Relaxed crystal structures

Mg2IrO4 (I4/mmm), relaxed in r2SCAN:
{"group": "I4/mmm", "cell": {"a": 4.034, "c": 8.899}, "sites": [["Mg", "4d", 0, 0.5, 0.25], ["Ir", "2a", 0, 0, 0], ["O", "4c", 0, 0.5, 0], ["O", "4e", 0, 0, 0.2294]]}

Mg2IrO4 (Cmmm), relaxed in r2SCAN:
{"group": "Cmmm", "cell": {"a": 5.947, "b": 8.479, "c": 3.075}, "sites": [["Ir", "2a", 0, 0, 0], ["Mg", "4f", 0.25, 0.25, 0.5], ["O", "4h", 0.2171, 0, 0.5], ["O", "4i", 0, 0.2379, 0]]}

Mg2IrO4 (P2/m), relaxed in r2SCAN:
{"group": "P2/m", "cell": {"a": 4.964, "b": 3.076, "c": 49.91, "beta": 89.53}, "sites": [["Ir", "1a", 0, 0, 0], ["Ir", "2n", 0.4962, 0.5, 0.0418], ["Ir", "2m", -0.0073, 0, 0.0835], ["Ir", "2n", 0.4894, 0.5, 0.1253], ["Ir", "2m", -0.0131, 0, 0.1671], ["Ir", "2n", 0.4778, 0.5, 0.2084], ["O", "2m", 0.3161, 0, 0.024], ["O", "2n", 0.8171, 0.5, 0.0178], ["O", "2m", 0.6761, 0, 0.0595], ["O", "2n", 0.1754, 0.5, 0.0658], ["O", "2m", 0.3102, 0, 0.1075], ["O", "2n", 0.8099, 0.5, 0.1013], ["O", "2m", 0.6682, 0, 0.1432], ["O", "2n", 0.1683, 0.5, 0.1491], ["O", "2m", 0.3078, 0, 0.1904], ["O", "2n", 0.8047, 0.5, 0.185], ["O", "2m", 0.6444, 0, 0.2309], ["O", "2n", 0.1895, 0.5, 0.2356], ["Mg", "2m", 0.3281, 0, 0.2577], ["Mg", "2n", 0.841, 0.5, 0.2548], ["O", "2m", -0.0038, 0, 0.2806], ["O", "2n", 0.5068, 0.5, 0.2809], ["Mg", "2m", 0.6687, 0, 0.305], ["Mg", "2n", 0.1665, 0.5, 0.3051], ["O", "2m", 0.3337, 0, 0.3293], ["O", "2n", 0.8348, 0.5, 0.3296], ["Mg", "2m", 0.0007, 0, 0.3539], ["Mg", "2n", 0.5008, 0.5, 0.3538], ["O", "2m", 0.6671, 0, 0.3782], ["O", "2n", 0.1675, 0.5, 0.3782], ["Mg", "2m", 0.3339, 0, 0.4026], ["Mg", "2n", 0.8338, 0.5, 0.4025], ["O", "2m", 0.0004, 0, 0.4269], ["O", "2n", 0.5004, 0.5, 0.4269], ["Mg", "2m", 0.6669, 0, 0.4513], ["Mg", "2n", 0.1669, 0.5, 0.4513], ["O", "2m", 0.3335, 0, 0.4756], ["O", "2n", 0.8335, 0.5, 0.4756], ["Mg", "1c", 0, 0, 0.5], ["Mg", "1h", 0.5, 0.5, 0.5]]}

Mg2IrO4 (C2221), no spin, relaxed in r2SCAN:
{"group": "C222_1", "cell": {"a": 8.28, "b": 8.814, "c": 8.292}, "sites": [["Mg", "4a", 0.2335, 0, 0], ["Mg", "4b", 0, 0.2436, 0.25], ["Mg", "8c", 0.1309, 0.1181, 0.6248], ["Ir", "8c", 0.1086, 0.374, 0.8644], ["O", "8c", 0.1141, 0.1425, 0.8674], ["O", "8c", 0.1129, 0.3903, 0.1051], ["O", "8c", 0.135, 0.3542, 0.6234], ["O", "8c", 0.1512, 0.1136, 0.3754]]}

Mg2IrO4 (Pbam), relaxed in r2SCAN:
{"group": "Pbam", "cell": {"a": 5.111, "b": 9.491, "c": 3.048}, "sites": [["Ir", "2a", 0, 0, 0], ["Mg", "4h", 0.0201, 0.2902, 0.5], ["O", "4h", 0.2064, 0.0794, 0.5], ["O", "4g", 0.2883, 0.3192, 0]]}

Mg2IrO4 (C2/m), relaxed in r2SCAN:
{"group": "C2/m", "cell": {"a": 117.242, "b": 3.081, "c": 4.25, "beta": 89.13}, "sites": [["Ir", "2a", 0, 0, 0], ["Ir", "4i", 0.5202, 0, 0.4915], ["Ir", "4i", 0.0405, 0, -0.0173], ["Ir", "4i", 0.5607, 0, 0.4752], ["Ir", "4i", 0.0809, 0, -0.0366], ["Ir", "4i", 0.6009, 0, 0.457], ["O", "4i", 0.0129, 0, 0.2863], ["O", "4i", 0.5074, 0, 0.7889], ["O", "4i", 0.5331, 0, 0.1945], ["O", "4i", 0.0276, 0, 0.6971], ["O", "4i", 0.0534, 0, 0.2675], ["O", "4i", 0.5478, 0, 0.7702], ["O", "4i", 0.5738, 0, 0.1824], ["O", "4i", 0.0678, 0, 0.6866], ["O", "4i", 0.0943, 0, 0.2349], ["O", "4i", 0.5874, 0, 0.7315], ["O", "4i", 0.1071, 0, 0.7065], ["O", "4i", 0.6177, 0, 0.2835], ["Mg", "4i", 0.6186, 0, 0.8161], ["Mg", "4i", 0.1298, 0, 0.3021], ["O", "4i", 0.1306, 0, 0.7996], ["O", "4i", 0.6427, 0, 0.2951], ["Mg", "4i", 0.6431, 0, 0.7949], ["Mg", "4i", 0.1554, 0, 0.2897], ["O", "4i", 0.1556, 0, 0.7896], ["O", "4i", 0.6681, 0, 0.2844], ["Mg", "4i", 0.6681, 0, 0.7843], ["Mg", "4i", 0.1807, 0, 0.2791], ["O", "4i", 0.1807, 0, 0.7791], ["O", "4i", 0.6933, 0, 0.2738], ["Mg", "4i", 0.6933, 0, 0.7738], ["Mg", "4i", 0.2059, 0, 0.2685], ["O", "4i", 0.2059, 0, 0.7685], ["O", "4i", 0.7185, 0, 0.2632], ["Mg", "4i", 0.7185, 0, 0.7632], ["Mg", "4i", 0.2311, 0, 0.2579], ["O", "4i", 0.2311, 0, 0.7579], ["O", "4i", 0.7437, 0, 0.2526], ["Mg", "4i", 0.7437, 0, 0.7526]]}

Mg2IrO4 (Imma), no spin, relaxed in r2SCAN:
{"group": "Imma", "cell": {"a": 5.93, "b": 6.197, "c": 8.365}, "sites": [["Mg", "4c", 0.25, 0.25, 0.25], ["Mg", "4e", 0, 0.25, 0.6392], ["Ir", "4a", 0, 0, 0], ["O", "8h", 0, 0.0202, 0.2395], ["O", "8i", 0.2202, 0.25, 0.9979]]}

Mg2IrO4 (C2/m), relaxed in r2SCAN:
{"group": "C2/m", "cell": {"a": 31.879, "b": 3.072, "c": 4.309, "beta": 86.52}, "sites": [["Ir", "2a", 0, 0, 0], ["Ir", "4i", 0.5733, 0, 0.47], ["O", "4i", 0.0496, 0, 0.2517], ["O", "4i", 0.5232, 0, 0.7591], ["O", "4i", 0.0957, 0, 0.7123], ["O", "4i", 0.6345, 0, 0.2764], ["Mg", "4i", 0.6376, 0, 0.8134], ["Mg", "4i", 0.1787, 0, 0.2844], ["O", "4i", 0.1821, 0, 0.7797], ["O", "4i", 0.7259, 0, 0.2609], ["Mg", "4i", 0.7281, 0, 0.76]]}

Mg2IrO4 (Pna21), relaxed in r2SCAN:
{"group": "Pna2_1", "cell": {"a": 12.101, "b": 6.063, "c": 8.264}, "sites": [["Mg", "4a", 0.1266, 0.0239, 0], ["Mg", "4a", 0.1275, 0.7813, 0.3709], ["Mg", "4a", 0.1326, 0.2368, 0.6232], ["Mg", "4a", 0.2436, 0.2774, 0.2475], ["Ir", "4a", 0.009, 0.7307, 0.7577], ["Ir", "4a", 0.1178, 0.5274, 0.9845], ["O", "4a", 0.0015, 0.2758, 0.0159], ["O", "4a", 0.0062, 0.7757, -0.0006], ["O", "4a", 0.1146, 0.0566, 0.2458], ["O", "4a", 0.1143, 0.5119, 0.2277], ["O", "4a", 0.1217, 0.9792, 0.7587], ["O", "4a", 0.1397, 0.5219, 0.7416], ["O", "4a", 0.2318, 0.29, 0.9966], ["O", "4a", 0.2358, 0.7663, 0.9918]]}
